Relaxed point defects in FeCo7Si16 (Fm-3m)

Each is one defect in a periodic cell, named by the atoms that it adds and removes. Nearby atoms may have rearranged, and its site needn't be the most stable one. Unless it was free, the lattice is the bulk crystal's, which may come from another functional.

One interstitial H atom (Co14Fe2HSi32), relaxed in r2SCAN with the lattice free:
49
Lattice="-5.343 0 5.2785 5.343 0 5.2785 0 10.7037 0" pbc="T T T"
Fe 0.003 10.694 0.14
H 0.003 10.694 1.604
Co 0.003 2.684 2.614
Co 0.003 8.001 2.614
Si -1.337 1.334 3.933
Si 1.344 1.334 3.933
Si -1.33 4.021 3.938
Si 1.337 4.021 3.938
Si -1.33 6.663 3.938
Si 1.337 6.663 3.938
Si -1.337 9.35 3.933
Si 1.344 9.35 3.933
Si -4.023 1.318 3.994
Si 4.029 1.318 3.994
Si -4.023 9.366 3.994
Si 4.029 9.366 3.994
Co 0.003 10.694 5.234
Co -2.644 2.683 5.257
Co 2.651 2.683 5.257
Fe 0.003 5.342 5.261
Co -2.644 8.002 5.257
Co 2.651 8.002 5.257
Si -1.313 1.328 6.583
Si 1.32 1.328 6.583
Si -3.919 1.387 6.608
Si 3.926 1.387 6.608
Si -3.995 4.015 6.579
Si -1.311 4.004 6.587
Si 1.317 4.004 6.587
Si 4.002 4.015 6.579
Si -3.995 6.669 6.579
Si -1.311 6.681 6.587
Si 1.317 6.681 6.587
Si 4.002 6.669 6.579
Si -3.919 9.297 6.608
Si 3.926 9.297 6.608
Si -1.313 9.357 6.583
Si 1.32 9.357 6.583
Co 0.003 2.651 7.93
Co -2.655 5.342 7.895
Co 2.662 5.342 7.895
Co 0.003 8.034 7.93
Co -2.625 10.694 7.924
Co 2.631 10.694 7.924
Si -1.335 4.006 9.225
Si 1.342 4.006 9.225
Si -1.335 6.679 9.225
Si 1.342 6.679 9.225
Co 0.003 5.342 10.539
